Relaxed structures: Ni3AuSb8

Films of Ni3AuSb8 with (0001) faces were cut to different thicknesses. Each has the bulk's composition, and bare surfaces. Indices refer to the conventional cell of the ordered crystal (R-3). On the cubic axes of the simpler crystal in which Ni and Au aren't told apart, (0001) is of the type {111}. The in-plane lattice was held at the bulk's, and all atoms relaxed.

The (0001) surface of Ni3AuSb8 (R-3), 3.6 Å film, relaxed in r2SCAN:
12
Lattice="9.0365 0 0 -4.5182 7.8258 0 0 0 15.8217" pbc="T T F"
Sb 0 5.217 6.893
Sb 2.069 1.195 7.029
Sb 6.967 1.195 7.029
Sb 4.518 5.437 7.029
Ni 0 2.609 7.911
Au 4.518 2.609 7.911
Ni -2.259 6.521 7.911
Ni 2.259 6.521 7.911
Sb -2.069 4.023 8.792
Sb 2.069 4.023 8.792
Sb 0 7.606 8.792
Sb 0 0 8.929

The (0001) surface of Ni3AuSb8 (R-3), 3.6 Å film, relaxed in PBEsol:
12
Lattice="8.9554 0 0 -4.4777 7.7556 0 0 0 15.8217" pbc="T T F"
Sb 0 5.17 6.891
Sb 2.058 1.188 7.041
Sb 6.897 1.188 7.041
Sb 4.478 5.379 7.041
Ni 0 2.585 7.911
Au 4.478 2.585 7.911
Ni -2.239 6.463 7.911
Ni 2.239 6.463 7.911
Sb -2.058 3.982 8.781
Sb 2.058 3.982 8.781
Sb 0 7.547 8.781
Sb 0 0 8.931

The (0001) surface of Ni3AuSb8 (R-3), 3.6 Å film, relaxed in r2SCAN+rVV10:
12
Lattice="8.9952 0 0 -4.4976 7.7901 0 0 0 15.8217" pbc="T T F"
Sb 0 5.193 6.894
Sb 2.064 1.192 7.021
Sb 6.931 1.192 7.021
Sb 4.498 5.406 7.021
Ni 0 2.597 7.911
Au 4.498 2.597 7.911
Ni -2.249 6.492 7.911
Ni 2.249 6.492 7.911
Sb -2.064 4.002 8.8
Sb 2.064 4.002 8.8
Sb 0 7.577 8.8
Sb 0 0 8.928

The (0001) surface of Ni3AuSb8 (R-3), 7.3 Å film, relaxed in r2SCAN:
24
Lattice="9.0365 0 0 -4.5182 7.8258 0 0 0 19.4537" pbc="T T F"
Sb 2.857 0.619 6.541
Sb 7.072 2.165 6.541
Sb 3.626 5.042 6.541
Sb 0 0 7.387
Au 4.518 2.609 7.728
Ni -0.054 2.616 8.076
Ni 2.279 6.471 8.076
Ni -2.225 6.564 8.076
Sb 0 5.217 8.221
Sb 5.686 0.564 9.21
Sb 2.164 2.619 9.21
Sb 5.705 4.642 9.21
Sb -1.168 2.044 10.243
Sb 3.332 5.792 10.243
Sb -2.164 7.815 10.243
Sb 0 5.217 11.233
Ni 2.225 3.87 11.378
Ni -2.279 3.963 11.378
Ni 0.054 7.818 11.378
Au 0 0 11.726
Sb 4.518 2.609 12.066
Sb 6.483 0.444 12.913
Sb 1.661 1.99 12.913
Sb 5.411 5.392 12.913

The (0001) surface of Ni3AuSb8 (R-3), 7.3 Å film, relaxed in PBEsol:
24
Lattice="8.9554 0 0 -4.4777 7.7556 0 0 0 19.4537" pbc="T T F"
Sb 2.864 0.621 6.602
Sb 6.986 2.17 6.602
Sb 3.583 4.965 6.602
Sb 0 0 7.587
Au 4.478 2.585 7.711
Ni -0.038 2.601 8.072
Ni 2.244 6.422 8.072
Ni -2.206 6.488 8.072
Sb 0 5.17 8.217
Sb 5.616 0.553 9.216
Sb 2.149 2.616 9.216
Sb 5.669 4.587 9.216
Sb -1.138 2.032 10.238
Sb 3.287 5.754 10.238
Sb -2.149 7.725 10.238
Sb 0 5.17 11.237
Ni -2.244 3.919 11.382
Ni 2.206 3.853 11.382
Ni 0.038 7.74 11.382
Au 0 0 11.743
Sb 4.478 2.585 11.867
Sb 6.447 0.416 12.852
Sb 1.614 1.965 12.852
Sb 5.372 5.375 12.852

The (0001) surface of Ni3AuSb8 (R-3), 7.3 Å film, relaxed in r2SCAN+rVV10:
24
Lattice="8.9952 0 0 -4.4976 7.7901 0 0 0 19.4537" pbc="T T F"
Sb 2.845 0.62 6.541
Sb 7.036 2.154 6.541
Sb 3.612 5.016 6.541
Sb 0 0 7.407
Au 4.498 2.597 7.744
Ni -0.042 2.602 8.069
Ni -2.223 6.526 8.069
Ni 2.266 6.453 8.069
Sb 0 5.193 8.219
Sb 5.649 0.562 9.221
Sb 2.16 2.617 9.221
Sb 5.684 4.611 9.221
Sb -1.151 2.034 10.233
Sb 3.311 5.776 10.233
Sb -2.16 7.77 10.233
Sb 0 5.193 11.234
Ni -2.266 3.934 11.385
Ni 2.223 3.861 11.385
Ni 0.042 7.785 11.385
Au 0 0 11.71
Sb 4.498 2.597 12.047
Sb 6.457 0.443 12.913
Sb 1.653 1.977 12.913
Sb 5.383 5.37 12.913

The (0001) surface of Ni3AuSb8 (R-3), 10.9 Å film, relaxed in r2SCAN:
36
Lattice="9.0365 0 0 -4.5182 7.8258 0 0 0 23.0856" pbc="T T F"
Sb 2.826 0.718 6.656
Sb 7.001 2.088 6.656
Sb 3.728 5.02 6.656
Sb 0 0 7.496
Au 4.518 2.609 7.896
Ni -0.048 2.626 8.038
Sb 0 5.217 8.006
Ni 2.268 6.471 8.038
Ni -2.22 6.554 8.038
Sb 5.654 0.489 9.288
Sb 2.114 2.685 9.288
Sb 5.786 4.652 9.288
Sb 2.396 0.006 10.164
Sb 7.833 2.072 10.164
Sb 3.325 5.748 10.164
Sb 0 5.217 10.962
Au 0 0 11.543
Ni 4.518 0 11.543
Ni -2.259 3.913 11.543
Ni 2.259 3.913 11.543
Sb 4.518 2.609 12.123
Sb 1.193 2.078 12.922
Sb -3.315 5.754 12.922
Sb 2.122 7.82 12.922
Sb -1.268 3.173 13.798
Sb 2.404 5.141 13.798
Sb -1.136 7.337 13.798
Ni 6.738 1.271 15.048
Ni 2.25 1.354 15.048
Ni 4.566 5.2 15.048
Sb 4.518 2.609 15.079
Au 0 5.217 15.189
Sb 0 0 15.589
Sb 0.791 2.806 16.429
Sb -2.483 5.738 16.429
Sb 1.693 7.107 16.429

The (0001) surface of Ni3AuSb8 (R-3), 10.9 Å film, relaxed in PBEsol:
36
Lattice="8.9554 0 0 -4.4777 7.7556 0 0 0 23.0856" pbc="T T F"
Sb 2.716 0.801 6.71
Sb 6.904 1.951 6.71
Sb 3.814 5.003 6.71
Sb 0 0 7.806
Au 4.478 2.585 7.916
Ni -0.032 2.599 8.01
Sb 0 5.17 8.024
Ni 2.244 6.428 8.01
Ni -2.211 6.485 8.01
Sb 5.589 0.473 9.301
Sb 2.092 2.679 9.301
Sb 5.752 4.604 9.301
Sb -1.174 2.074 10.168
Sb 3.268 5.702 10.168
Sb -2.094 7.735 10.168
Sb 0 5.17 10.991
Au 0 0 11.543
Ni 4.478 0 11.543
Ni -2.239 3.878 11.543
Ni 2.239 3.878 11.543
Sb 4.478 2.585 12.094
Sb 6.572 0.021 12.917
Sb 1.21 2.054 12.917
Sb 5.652 5.681 12.917
Sb -1.274 3.152 13.785
Sb 2.385 5.077 13.785
Sb -1.111 7.283 13.785
Ni 2.234 1.327 15.076
Ni 6.689 1.271 15.076
Sb 4.478 2.585 15.062
Ni 4.51 5.157 15.076
Au 0 5.17 15.169
Sb 0 0 15.279
Sb 0.664 2.752 16.376
Sb -2.426 5.805 16.376
Sb 1.762 6.954 16.376

The (0001) surface of Ni3AuSb8 (R-3), 10.9 Å film, relaxed in r2SCAN+rVV10:
36
Lattice="8.9952 0 0 -4.4976 7.7901 0 0 0 23.0856" pbc="T T F"
Sb 2.799 0.731 6.659
Sb 6.963 2.058 6.659
Sb 3.731 5.001 6.659
Sb 0 0 7.572
Au 4.498 2.597 7.91
Ni -0.042 2.61 8.037
Sb 0 5.193 8.012
Ni 2.258 6.449 8.037
Ni -2.216 6.521 8.037
Sb 5.624 0.488 9.297
Sb 2.108 2.676 9.297
Sb 5.761 4.626 9.297
Sb -1.19 2.066 10.168
Sb 3.304 5.726 10.168
Sb -2.113 7.788 10.168
Sb 0 5.193 10.968
Au 0 0 11.543
Ni 4.498 0 11.543
Ni -2.249 3.895 11.543
Ni 2.249 3.895 11.543
Sb 4.498 2.597 12.117
Sb 6.611 0.002 12.918
Sb 1.194 2.064 12.918
Sb 5.688 5.724 12.918
Sb -1.263 3.164 13.789
Sb 2.389 5.114 13.789
Sb -1.126 7.302 13.789
Ni 2.24 1.341 15.048
Ni 6.714 1.269 15.048
Ni 4.539 5.18 15.048
Sb 4.498 2.597 15.073
Au 0 5.193 15.176
Sb 0 0 15.514
Sb 0.767 2.789 16.426
Sb -2.466 5.732 16.426
Sb 1.699 7.06 16.426
